Relaxed surfaces of VTiO4 (C2/m)

Miller indices refer to the conventional cell with roughly a = 12.1 Å, b = 3.7 Å, c = 6.6 Å, beta = 107.0°. A slab's termination, or an adsorbate's site, needn't be the most stable one. Unless it was free, the lattice is the bulk crystal's, which may come from another functional.

A (110) slab (24 O, 6 Ti and 6 V atoms, net moment 6 μB), relaxed in r2SCAN:
36
Lattice="6.3597 0 0 -1.8076 6.1997 0 0 0 24.3517" pbc="T T F"
O 1.226 4.412 7.293
O 2.889 2.299 7.826
O 4.905 0.047 7.966
V 2.819 4.407 8.012
O 4.705 3.946 8.105
Ti 4.634 1.753 8.434
O 0.129 2.286 8.796
Ti 0.047 4.206 8.761
O -0.14 6.191 9.017
V 1.913 1.598 9.311
O 2.065 4.051 9.617
O 3.783 1.561 10.027
O -0.159 4.163 10.775
O 1.629 1.959 11.24
V 1.665 4.211 11.493
O 1.865 5.827 11.837
Ti 3.509 1.583 11.981
O 3.461 3.597 11.962
O 5.264 1.965 12.39
Ti -1.143 3.98 12.371
O -1.306 5.935 12.515
V 0.7 1.351 12.859
O 0.737 3.603 13.112
O 2.525 1.399 13.576
O 4.943 4.002 14.325
O 0.301 1.511 14.735
V 0.452 3.964 15.041
O 0.698 5.571 15.334
Ti 2.319 1.356 15.59
O 2.237 3.276 15.556
Ti 4.091 3.809 15.918
O 4.02 1.616 16.247
V 5.907 1.155 16.34
O 3.82 5.516 16.386
O -0.523 3.264 16.526
O 1.14 1.151 17.059

A (001) slab (16 O, 4 Ti and 4 V atoms, net moment 4 μB), relaxed in r2SCAN:
24
Lattice="3.7288 0 0 -1.8644 6.0803 0 0 0 25.4667" pbc="T T F"
O 0 0.044 7.393
O 0 3.864 7.48
O 1.864 2.279 7.599
Ti 0 1.767 7.863
V 1.864 4.282 7.901
O 1.864 4.414 9.574
O 0 1.642 9.736
V 0 1.879 11.414
O 0 3.824 11.456
Ti 1.864 4.304 11.489
O 1.864 2.221 11.845
O 0 0 11.928
O 1.864 4.19 13.539
O 0 1.969 13.622
O 1.864 0.366 14.01
Ti 1.864 5.966 13.977
V 1.864 2.311 14.053
O 1.864 2.548 15.731
O 1.864 5.855 15.892
Ti 1.864 2.423 17.604
V 1.864 5.988 17.566
O 0 1.91 17.867
O 1.864 0.326 17.986
O 1.864 4.145 18.074

A (111) slab (32 O, 8 Ti and 8 V atoms, net moment 8 μB), relaxed in r2SCAN:
48
Lattice="6.3597 0 0 -0.7145 7.4227 0 0 0 27.4224" pbc="T T F"
O 2.471 5.867 7.5
O 5.67 5.698 7.771
V 4.04 6.279 8.233
O 4.834 0.57 8.522
Ti 0.967 5.774 8.647
O 0.959 7.265 9.541
O 2.855 2.377 9.681
O 3.775 5.534 9.669
Ti 4.623 1.678 10.02
O 1.128 4.536 10.064
O 0.142 1.892 10.448
V 1.862 1.241 10.735
V 2.963 4.252 10.837
O 4.716 3.472 10.932
O 3.865 0.628 11.197
Ti 0.094 3.594 11.546
O 1.957 2.962 11.988
O 2.994 5.483 12.122
O 1.613 0.401 12.414
O -0.158 5.245 12.577
Ti 2.89 7.092 12.906
O -0.127 2.547 13.122
V -0.021 6.562 13.599
O 4.577 7.31 13.558
V 1.673 2.348 13.823
O 3.434 1.6 13.864
O 1.778 6.364 14.301
Ti 5.121 1.818 14.516
O 1.81 3.666 14.845
O 0.753 1.087 15.008
O 5.017 3.428 15.301
O -0.306 5.949 15.435
Ti 1.558 5.317 15.877
O 4.86 0.86 16.225
O 3.295 5.439 16.49
V 5.048 4.658 16.586
V 0.504 0.246 16.687
O 1.509 7.018 16.974
O 0.523 4.375 17.358
Ti 3.388 7.232 17.402
O 5.156 6.534 17.741
O 4.236 3.377 17.753
O 0.692 1.645 17.881
Ti 0.685 3.136 18.775
O 3.891 0.917 18.901
V 3.971 2.631 19.19
O 2.342 3.212 19.652
O 5.54 3.043 19.923

A (40-1) slab (32 O, 8 Ti and 8 V atoms, net moment 8 μB), relaxed in r2SCAN:
48
Lattice="3.7288 0 0 1.8644 12.5619 0 0 0 25.8079" pbc="T T F"
O 3.729 2.399 7.278
O 1.864 4.486 7.387
Ti 3.729 4.242 7.762
O 3.729 6.402 8.127
O 1.864 8.617 8.097
O 1.864 12.14 8.297
V 3.729 7.997 8.478
V 1.864 10.512 8.696
Ti 3.729 1.568 8.82
O 3.729 10.102 8.85
O 1.864 1.337 9.343
O 3.729 3.543 9.45
O 3.729 8.02 10.378
O 1.864 10.209 10.544
O 3.729 1.519 11.021
Ti 3.729 10.002 10.977
V 1.864 1.017 11.244
O 3.729 11.898 11.332
V 3.729 3.673 11.375
O 3.729 5.358 11.467
O 1.864 3.188 11.664
Ti 3.729 7.194 12.056
O 1.864 7.056 12.49
O 3.729 9.18 12.57
O 1.864 1.156 13.238
O 3.729 3.28 13.318
Ti 1.864 3.142 13.752
O 3.729 7.149 14.144
O 1.864 4.978 14.341
V 1.864 6.663 14.433
O 3.729 11 14.476
V 3.729 9.32 14.564
Ti 1.864 0.335 14.831
O 1.864 8.817 14.786
O 3.729 0.128 15.264
O 1.864 2.317 15.43
O 1.864 6.794 16.358
O 3.729 8.999 16.465
O 1.864 0.234 16.958
Ti 1.864 8.769 16.987
V 1.864 12.386 17.112
V 1.864 2.34 17.33
O 1.864 10.759 17.511
O 3.729 1.719 17.711
O 1.864 3.935 17.681
Ti 1.864 6.095 18.046
O 3.729 5.85 18.421
O 1.864 7.937 18.53

A (60-1) slab (48 O, 12 Ti and 12 V atoms, net moment 12 μB), relaxed in r2SCAN:
72
Lattice="3.7288 0 0 1.8644 18.5291 0 0 0 25.6918" pbc="T T F"
O 3.729 6.114 7.077
O 1.864 17.017 7.453
O 3.729 2.649 7.568
O 3.729 9.771 7.739
O 3.729 14.944 7.709
V 3.729 4.612 7.823
O 1.864 0.477 7.943
Ti 3.729 16.837 7.87
Ti 3.729 8.047 7.951
V 1.864 2.106 8.052
O 1.864 4.236 8.07
O 1.864 7.721 8.246
O 3.729 12.338 9.165
Ti 3.729 14.402 9.376
V 3.729 10.714 9.451
O 3.729 4.671 9.697
O 3.729 16.428 9.657
O 3.729 8.227 9.843
O 1.864 2.433 9.929
O 1.864 10.173 9.87
O 1.864 14.246 9.917
Ti 1.864 4.424 10.196
V 1.864 7.89 10.201
O 1.864 6.289 10.627
O 1.864 0.016 11.358
O 3.729 10.674 11.435
V 3.729 16.866 11.533
O 3.729 14.686 11.562
Ti 1.864 1.891 11.752
V 1.864 14.177 11.85
O 1.864 3.922 11.923
Ti 1.864 10.563 11.901
O 1.864 16.475 11.898
O 1.864 8.551 11.968
O 1.864 12.53 12.119
O 3.729 1.829 12.176
O 3.729 16.834 13.516
O 1.864 6.133 13.572
O 1.864 10.112 13.723
O 1.864 2.188 13.794
V 1.864 4.486 13.842
Ti 1.864 8.1 13.791
O 1.864 14.741 13.769
Ti 1.864 16.772 13.94
O 3.729 3.977 14.129
V 3.729 1.797 14.158
O 3.729 0.118 14.333
O 3.729 7.989 14.257
O 1.864 12.374 15.065
V 1.864 10.773 15.49
Ti 1.864 14.239 15.496
O 1.864 4.417 15.775
O 1.864 8.49 15.822
O 3.729 10.436 15.849
O 1.864 16.23 15.763
O 3.729 2.235 16.034
O 3.729 13.992 15.995
V 3.729 7.949 16.24
Ti 3.729 4.261 16.316
O 3.729 6.325 16.527
O 1.864 10.942 17.446
O 1.864 14.427 17.622
V 1.864 16.557 17.64
Ti 3.729 10.616 17.741
O 1.864 18.186 17.749
Ti 3.729 1.826 17.821
V 3.729 14.051 17.869
O 3.729 3.719 17.983
O 3.729 8.893 17.953
O 3.729 16.014 18.124
O 1.864 1.646 18.238
O 3.729 12.549 18.615

A (51-1) slab (48 O, 12 Ti and 12 V atoms, net moment 12 μB), relaxed in r2SCAN:
72
Lattice="7.457 0 0 -1.2542 9.2408 0 0 0 26.5475" pbc="T T F"
O 5.027 1.356 7.163
O 2.009 3.412 7.423
Ti 3.715 2.481 7.8
O 6.643 5.551 7.903
V 0.849 4.582 8.052
O 3.233 7.982 8.166
O 5.954 8.402 8.321
O 4.676 3.828 8.361
O 1.505 6.147 8.462
Ti 5.324 0.221 8.617
V -0.354 7.261 8.715
O 3.637 1.324 9.161
O 0.016 3.749 9.412
Ti 5.633 4.852 9.543
V 2.765 7.001 9.694
O 4.032 5.906 9.841
O 0.891 8.184 9.899
O 6.311 1.14 10.136
O -0.871 6.427 10.276
O 3.353 8.623 10.544
O 1.46 1.616 10.642
V 2.785 0.61 10.737
Ti -0.22 2.594 10.882
O 5.627 3.755 11.055
O 1.775 6.266 11.346
Ti 0.141 7.372 11.672
V 5.856 0.161 11.781
O 5.907 8.384 11.913
O 4.014 1.471 11.953
O 0.757 3.631 12.234
O 1.101 8.857 12.354
O 6.51 1.839 12.586
O 3.402 4.205 12.555
V 4.678 3.145 12.676
Ti 1.71 5.169 12.811
O 0.031 6.252 13.115
O 3.698 8.808 13.432
Ti 3.275 0.649 13.736
V 0.306 2.674 13.872
O 1.582 1.614 13.993
O 5.931 3.98 13.961
O 2.629 6.202 14.193
O 4.227 2.188 14.313
O 0.97 4.348 14.595
O 5.28 6.676 14.634
V 6.585 5.658 14.766
Ti 3.589 7.688 14.875
O 1.954 8.794 15.202
O 6.814 2.064 15.493
Ti 5.205 3.225 15.665
V 2.199 5.209 15.81
O 3.524 4.203 15.905
O 0.377 6.436 16.004
O 4.601 8.633 16.271
O 6.131 4.679 16.412
O 2.839 6.875 16.649
O -0.302 9.153 16.707
V 0.965 8.058 16.854
Ti 6.808 0.966 17.004
O 4.968 2.07 17.136
O 1.347 4.495 17.387
V 4.084 7.799 17.833
Ti -0.34 5.598 17.93
O 2.225 8.913 18.085
O 0.308 1.991 18.186
O 5.233 6.657 18.226
O 0.497 7.078 18.381
V 4.135 1.237 18.495
O 5.798 0.268 18.645
Ti 1.269 3.338 18.747
O 2.975 2.406 19.125
O -0.043 4.463 19.385

A (30-1) slab (48 O, 12 Ti and 12 V atoms, net moment 12 μB), relaxed in r2SCAN:
72
Lattice="3.7288 0 0 0 19.6281 0 0 0 26.5651" pbc="T T F"
O 0 2.513 7.242
O 1.864 4.539 7.71
O 0 19.288 7.79
O 1.864 17.156 7.882
Ti 0 4.223 8.042
V 0 17.615 7.956
Ti 0 1.43 8.623
O 0 6.203 8.852
O 1.864 1.136 9.114
O 1.864 8.356 9.191
O 1.864 14.516 9.226
V 0 7.703 9.488
O 0 3.245 9.599
O 0 16.649 9.584
O 1.864 11.741 9.847
Ti 1.864 16.231 9.862
V 1.864 10.075 10.088
O 0 9.696 10.172
O 1.864 18.352 10.559
Ti 1.864 13.513 10.727
V 1.864 0.326 10.848
O 0 0.875 10.805
O 0 13.261 11.204
O 0 7.423 11.357
V 0 3.014 11.491
O 1.864 15.422 11.503
O 1.864 2.522 11.696
O 0 4.647 11.921
O 1.864 9.523 11.869
Ti 0 9.244 12.286
O 1.864 0.193 12.832
Ti 0 6.301 12.871
O 0 11.049 12.937
O 1.864 13.23 12.867
V 0 12.724 13.098
O 1.864 6.133 13.244
O 0 2.262 13.322
V 1.864 15.3 13.467
O 1.864 16.974 13.629
Ti 1.864 2.095 13.694
O 0 8.203 13.734
O 0 14.794 13.698
Ti 1.864 18.78 14.279
O 1.864 3.749 14.644
O 0 18.5 14.696
O 0 5.873 14.869
V 1.864 5.381 15.075
O 0 12.602 15.062
O 1.864 0.972 15.209
O 1.864 14.763 15.361
V 0 8.069 15.717
O 1.864 7.521 15.76
Ti 0 14.51 15.838
O 0 9.671 16.006
O 1.864 18.327 16.394
V 0 17.949 16.477
Ti 0 11.793 16.703
O 0 16.282 16.718
O 1.864 5.151 16.966
O 1.864 11.375 16.981
V 1.864 0.692 17.077
O 0 13.507 17.34
O 0 0.039 17.375
O 0 7.26 17.451
O 1.864 2.193 17.713
Ti 1.864 6.966 17.943
Ti 1.864 4.172 18.524
V 1.864 10.409 18.609
O 0 10.868 18.683
O 1.864 8.736 18.775
O 0 3.856 18.855
O 1.864 5.882 19.324

A (001) slab (16 O, 4 Ti and 4 V atoms, net moment 4 μB), relaxed in r2SCAN:
24
Lattice="3.7288 0 0 -1.8644 6.0803 0 0 0 26.8744" pbc="T T F"
O 0 3.441 7.272
V 0 3.791 8.798
O 0 5.847 8.787
Ti 0 0.047 9.276
O 1.864 4.156 9.419
O 0 1.914 9.556
O 0 0.024 11.127
O 0 3.914 11.362
Ti 0 1.941 11.5
O 1.864 2.304 11.684
V 1.864 4.257 11.78
O 1.864 4.534 13.409
O 0 1.546 13.466
V 0 1.824 15.094
O 0 3.777 15.191
Ti 1.864 4.139 15.375
O 1.864 2.166 15.513
O 1.864 6.056 15.747
O 1.864 4.166 17.318
O 0 1.925 17.455
Ti 1.864 6.033 17.599
O 1.864 0.233 18.088
V 1.864 2.289 18.076
O 1.864 2.64 19.602

A (510) slab (48 O, 12 Ti and 12 V atoms, net moment 12 μB), relaxed in r2SCAN:
72
Lattice="6.4578 0 0 1.7801 10.9863 0 0 0 27.7063" pbc="T T F"
O 5.768 1.876 7.579
O 4.217 4.114 7.756
O 1.361 3.826 7.933
Ti 5.835 3.704 8.266
O 3.27 1.644 8.539
V 2.753 3.454 8.787
V 5.35 1.116 9.039
O 0.581 0.425 9.411
O 6.058 5.165 9.538
O 4.245 7.338 9.524
Ti 2.243 0.816 9.926
O 5.423 2.774 9.885
O 1.426 7.115 9.988
O 4.254 0.036 10.14
O 3.178 4.753 10.223
Ti 5.817 6.966 10.176
O 2.078 2.568 10.493
V 2.856 6.67 10.692
V 5.484 4.265 11.147
O 5.968 8.479 11.384
O 4.035 10.712 11.515
O 5.113 6.112 11.684
Ti 2.378 3.887 11.872
Ti 5.899 10.299 11.88
O 6.867 3.984 11.968
O 3.193 7.989 12.162
O 7.863 10.252 12.188
O 4.213 3.513 12.349
O 2.319 5.714 12.339
V 2.887 9.824 12.797
V 5.408 7.541 13.007
O 4.11 0.678 13.294
O 2.226 2.789 13.452
O 5.015 9.353 13.497
O 6.877 7.159 13.644
Ti 2.392 7.048 13.759
Ti 4.066 2.444 13.947
O 6.039 2.333 14.062
O 1.442 0.138 14.209
O 4.232 6.702 14.254
O 2.348 8.814 14.412
V 1.05 1.951 14.7
V 5.351 10.654 14.909
O 4.139 3.778 15.367
O 2.244 5.979 15.358
O 3.265 1.503 15.544
O 6.833 10.226 15.518
O 6.049 5.508 15.738
Ti 4.079 5.604 15.834
Ti 2.339 10.179 15.827
O 1.345 3.379 16.022
O 4.203 9.766 16.191
O 0.49 1.012 16.323
V 0.974 5.227 16.56
V 3.602 2.822 17.014
O 4.38 6.924 17.214
Ti 0.641 2.525 17.53
O 3.28 4.738 17.483
O 2.204 9.456 17.566
O 5.032 2.377 17.719
O 7.493 6.717 17.821
Ti 4.214 8.675 17.781
O 2.213 2.154 18.182
O 6.858 4.326 18.168
O 5.877 9.066 18.296
V 7.565 8.376 18.667
V 3.704 6.038 18.92
O 3.188 7.848 19.167
Ti 7.081 5.787 19.44
O 5.097 5.665 19.773
O 2.24 5.377 19.95
O 7.147 7.615 20.128

A (20-1) slab (48 O, 12 Ti and 12 V atoms, net moment 12 μB), relaxed in r2SCAN with the first 32 atoms held:
72
Lattice="7.4575 0 0 1.8644 7.462 0 0 0 29.7759" pbc="T T F"
O 1.864 0.993 11.701
O 5.593 0.993 11.701
V 3.729 1.567 11.663
V 7.458 1.567 11.663
O 3.729 3.078 12.363
O 7.458 3.078 12.363
O 3.729 5.946 12.381
O 7.458 5.946 12.381
O 3.729 0.439 13.265
O 7.458 0.439 13.265
Ti 1.864 0.098 13.583
Ti 5.593 0.098 13.583
Ti 3.729 4.584 13.627
Ti 7.458 4.584 13.627
O 1.864 4.244 13.945
O 5.593 4.244 13.945
O 1.864 1.604 14.848
O 5.593 1.604 14.848
O 3.729 6.199 14.829
O 7.458 6.199 14.829
V 1.864 3.116 15.547
V 5.593 3.116 15.547
O 3.729 3.69 15.51
O 7.458 3.69 15.51
O 1.864 5.041 16.732
O 5.593 5.041 16.732
V 3.729 5.615 16.694
V 7.458 5.615 16.694
O 1.864 2.532 17.413
O 5.593 2.532 17.413
O 3.729 7.126 17.394
O 7.458 7.126 17.394
O 3.763 1.926 7.38
O 7.492 1.926 7.38
O 1.936 3.912 8.082
O 5.665 3.912 8.082
Ti 3.634 3.51 8.417
Ti 7.363 3.51 8.417
O 1.876 0.1 8.742
O 5.604 0.1 8.742
Ti 3.738 0.715 8.67
Ti 7.467 0.715 8.67
O 3.676 2.2 9.792
O 7.404 2.2 9.792
O 3.783 5.005 9.806
O 7.512 5.005 9.806
V 3.747 6.504 10.478
V 7.476 6.504 10.478
O 1.88 7.133 10.476
O 5.608 7.133 10.476
O 3.729 4.495 18.316
O 7.458 4.495 18.316
Ti 1.864 1.188 18.58
Ti 5.593 1.188 18.58
Ti 1.864 4.196 18.733
Ti 5.593 4.196 18.733
O 3.729 0.805 18.874
O 7.458 0.805 18.874
O 1.865 2.723 19.903
O 5.593 2.723 19.903
O 1.864 5.545 20.057
O 5.593 5.545 20.057
O 1.864 0.123 20.381
O 5.593 0.123 20.381
V 1.864 7.238 20.423
V 5.593 7.238 20.423
O 3.729 1.152 21.734
O 7.457 1.152 21.734
V 1.864 1.91 21.674
V 5.593 1.91 21.674
O 1.865 3.112 22.684
O 5.594 3.112 22.684

A (100) slab (16 O, 4 Ti and 4 V atoms, net moment 4 μB), relaxed in r2SCAN with the first 10 atoms held:
24
Lattice="3.7288 0 0 0 6.4578 0 0 0 24.9901" pbc="T T F"
V 1.864 5.787 10.202
O 0 2.33 10.857
O 1.864 4.294 10.941
Ti 1.864 2.365 11.322
O 1.864 0.416 11.826
O 1.864 2.481 13.164
Ti 1.864 0.533 13.668
O 1.864 5.062 14.049
O 0 0.567 14.133
V 1.864 3.569 14.788
O 0 0.59 7.397
Ti 0 5.44 8.044
O 0 3.314 8.069
O 1.864 5.211 8.34
V 0 1.879 8.871
O 1.864 1.477 9.409
O 0 6.082 9.814
O 0 3.274 15.176
O 1.864 1.421 15.581
V 0 1.019 16.119
O 1.864 4.145 16.65
Ti 0 3.916 16.946
O 0 6.041 16.921
O 0 2.308 17.593

A (71-1) slab (56 O, 14 Ti and 14 V atoms, net moment 14 μB), relaxed in r2SCAN:
84
Lattice="7.457 0 0 0.6103 11.9251 0 0 0 24.8642" pbc="T T F"
O 7.13 2.229 7.425
O 2.353 2.832 7.368
O 6.408 9.657 7.376
O 1.949 7.532 7.514
O 3.585 11.859 7.474
O 6.427 4.885 7.806
V 5.225 10.91 7.795
Ti 0.368 3.81 7.926
Ti 0.637 8.813 7.899
O 5.301 0.579 7.952
V 3.467 1.769 7.96
O 1.644 10.198 8.215
V 6.567 1.572 9.047
O 4.72 2.891 8.952
O 1.491 5.069 8.974
O 4.034 5.809 9.006
Ti 2.232 6.754 9.156
Ti 2.572 11.454 9.216
V 5.284 4.77 9.333
O 4.382 10.332 9.27
O 0.318 0.467 9.445
O 0.535 7.904 9.438
O 2.893 1.25 9.648
O 7.308 3.27 9.666
O 3.167 7.919 10.437
O 6.504 5.719 10.537
O 5.569 1.286 10.805
Ti 3.949 2.406 10.833
V 0.977 4.426 10.772
O 5.801 8.471 10.831
Ti 4.145 9.471 10.931
O 2.545 10.653 10.91
O 2.267 3.457 11.101
O 4.837 4.04 11.144
V 7.114 7.469 11.086
O 1.495 6.242 11.157
O 5.116 10.779 12.032
O 0.909 8.564 12.15
V 2.742 7.214 12.245
O 7.763 11.352 12.349
O 7.399 4.093 12.391
Ti 5.729 5.186 12.409
Ti 5.457 0.453 12.455
O 3.787 1.546 12.473
O 4.033 6.212 12.516
V 1.597 10.35 12.619
O 3.43 9 12.714
O 6.681 6.784 12.832
O 6.349 1.598 13.72
O 2.844 11.322 13.707
O 1.462 2.182 13.763
V 4.682 10.095 13.778
Ti 7.652 8.093 13.933
Ti 7.237 3.233 14.031
O 1.794 6.91 13.954
O 5.996 9.092 14.033
V 2.752 1.213 14.092
O 5.617 4.352 14.059
O 5.292 11.844 14.328
O 1.172 9.644 14.428
O 3.878 2.368 15.199
O 0.836 4.389 15.217
O 3.411 5.171 15.419
O 3.805 9.66 15.427
V 5.902 0.869 15.531
Ti 1.767 6.11 15.648
O 7.415 7.232 15.594
Ti 2.107 10.81 15.709
V 4.619 4.067 15.818
O 2.238 0.569 15.89
O 6.466 2.748 15.912
O 7.762 11.755 15.859
O 2.696 7.366 16.649
Ti 3.361 1.829 16.938
V 0.262 3.869 16.904
O 5.885 5.06 16.912
Ti 3.703 8.751 16.965
O 4.759 0.753 17.059
V 6.571 6.654 17.069
O 4.056 3.41 17.439
O 0.754 5.705 17.39
O 2.39 10.031 17.351
O 1.376 2.807 17.496
O 5.388 7.907 17.488
